Relaxed structures from a DFT study of PF3 adsorbed on Al/Rh-terminated RhAl(110)

They can include metastable forms and reference structures, such as a clean host or a free molecule. Learned potentials proposed many of the starting structures, and made any amorphous part.

A slab (Al32F3PRh32), relaxed in rev-vdW-DF2 with the first 32 atoms held:
68
Lattice="10.3569 0 0 -3.4523 9.7646 0 0 0 22.5" pbc="T T F"
Rh 0.863 1.221 6
Al 3.452 1.221 6
Rh 6.042 1.221 6
Al 8.631 1.221 6
Al 0 3.662 6
Rh 2.589 3.662 6
Al 5.178 3.662 6
Rh 7.768 3.662 6
Rh -0.863 6.103 6
Al 1.726 6.103 6
Rh 4.315 6.103 6
Al 6.905 6.103 6
Al -1.726 8.544 6
Rh 0.863 8.544 6
Al 3.452 8.544 6
Rh 6.042 8.544 6
Al 0 0 8.114
Rh 2.589 0 8.114
Al 5.178 0 8.114
Rh 7.768 0 8.114
Rh -0.863 2.441 8.114
Al 1.726 2.441 8.114
Rh 4.315 2.441 8.114
Al 6.905 2.441 8.114
Al -1.726 4.882 8.114
Rh 0.863 4.882 8.114
Al 3.452 4.882 8.114
Rh 6.042 4.882 8.114
Rh -2.589 7.324 8.114
Al 0 7.324 8.114
Rh 2.589 7.324 8.114
Al 5.179 7.324 8.114
Rh 0.864 1.222 10.185
Al 3.455 1.226 10.249
Rh 6.04 1.222 10.182
Al 8.63 1.217 10.242
Al 0.001 3.665 10.242
Rh 2.591 3.661 10.182
Al 5.176 3.659 10.249
Rh 7.767 3.66 10.184
Rh -0.904 6.131 10.216
Al 1.723 6.101 10.242
Rh 4.314 6.102 10.184
Rh 0.863 8.546 10.185
Al 3.454 8.547 10.242
Rh 6.081 8.515 10.214
Al 6.894 6.088 10.258
Al -1.716 8.56 10.256
Rh -0.864 2.44 12.248
Rh 0.86 4.885 12.237
Rh 2.588 7.324 12.248
Rh 4.317 9.764 12.238
Rh 2.595 0.009 12.254
Rh 4.316 2.443 12.257
Rh 6.037 4.876 12.257
Al 5.191 0.009 12.448
Al 10.342 0.032 12.406
Al 1.73 2.457 12.447
Al 8.641 4.846 12.402
Al 0.033 7.323 12.406
Al 5.139 7.324 12.402
Al 6.901 2.428 12.452
Al 3.44 4.875 12.451
Rh -2.59 7.327 12.462
P 7.752 7.297 14.638
F -1.797 6.187 15.428
F 6.384 7.131 15.42
F -2.068 8.543 15.452

A slab (Al32F3PRh32), relaxed in rev-vdW-DF2 with the first 32 atoms held:
68
Lattice="10.3569 0 0 -3.4523 9.7646 0 0 0 22.5" pbc="T T F"
Rh 0.863 1.221 6
Al 3.452 1.221 6
Rh 6.042 1.221 6
Al 8.631 1.221 6
Al 0 3.662 6
Rh 2.589 3.662 6
Al 5.178 3.662 6
Rh 7.768 3.662 6
Rh -0.863 6.103 6
Al 1.726 6.103 6
Rh 4.315 6.103 6
Al 6.905 6.103 6
Al -1.726 8.544 6
Rh 0.863 8.544 6
Al 3.452 8.544 6
Rh 6.042 8.544 6
Al 0 0 8.114
Rh 2.589 0 8.114
Al 5.178 0 8.114
Rh 7.768 0 8.114
Rh -0.863 2.441 8.114
Al 1.726 2.441 8.114
Rh 4.315 2.441 8.114
Al 6.905 2.441 8.114
Al -1.726 4.882 8.114
Rh 0.863 4.882 8.114
Al 3.452 4.882 8.114
Rh 6.042 4.882 8.114
Rh -2.589 7.324 8.114
Al 0 7.324 8.114
Rh 2.589 7.324 8.114
Al 5.179 7.324 8.114
Rh 0.861 1.221 10.182
Al 3.451 1.218 10.242
Rh 6.042 1.222 10.184
Al 8.633 1.224 10.25
Al -0.003 3.657 10.25
Rh 2.588 3.661 10.185
Al 5.179 3.665 10.242
Rh 7.769 3.66 10.182
Rh -0.863 6.101 10.185
Rh 4.275 6.132 10.215
Al 6.903 6.1 10.242
Al -1.723 8.546 10.242
Rh 0.904 8.516 10.216
Rh 6.043 8.545 10.184
Al 1.715 6.087 10.256
Al 3.463 8.559 10.259
Rh 4.316 2.442 12.248
Rh 6.039 4.883 12.238
Rh -2.588 7.324 12.248
Rh -0.86 9.762 12.238
Rh 7.772 0.006 12.258
Rh 9.492 2.438 12.258
Rh 0.857 4.873 12.254
Al 5.167 0.036 12.402
Al 1.722 2.425 12.447
Al 3.466 4.85 12.406
Al 8.618 4.873 12.448
Al -0.033 7.325 12.407
Al 5.218 7.324 12.401
Al 0.011 0.007 12.452
Al 6.908 2.454 12.453
Rh 2.588 7.32 12.462
P 2.613 7.351 14.638
F 3.993 7.307 15.417
F 1.987 8.574 15.427
F 1.893 6.204 15.455
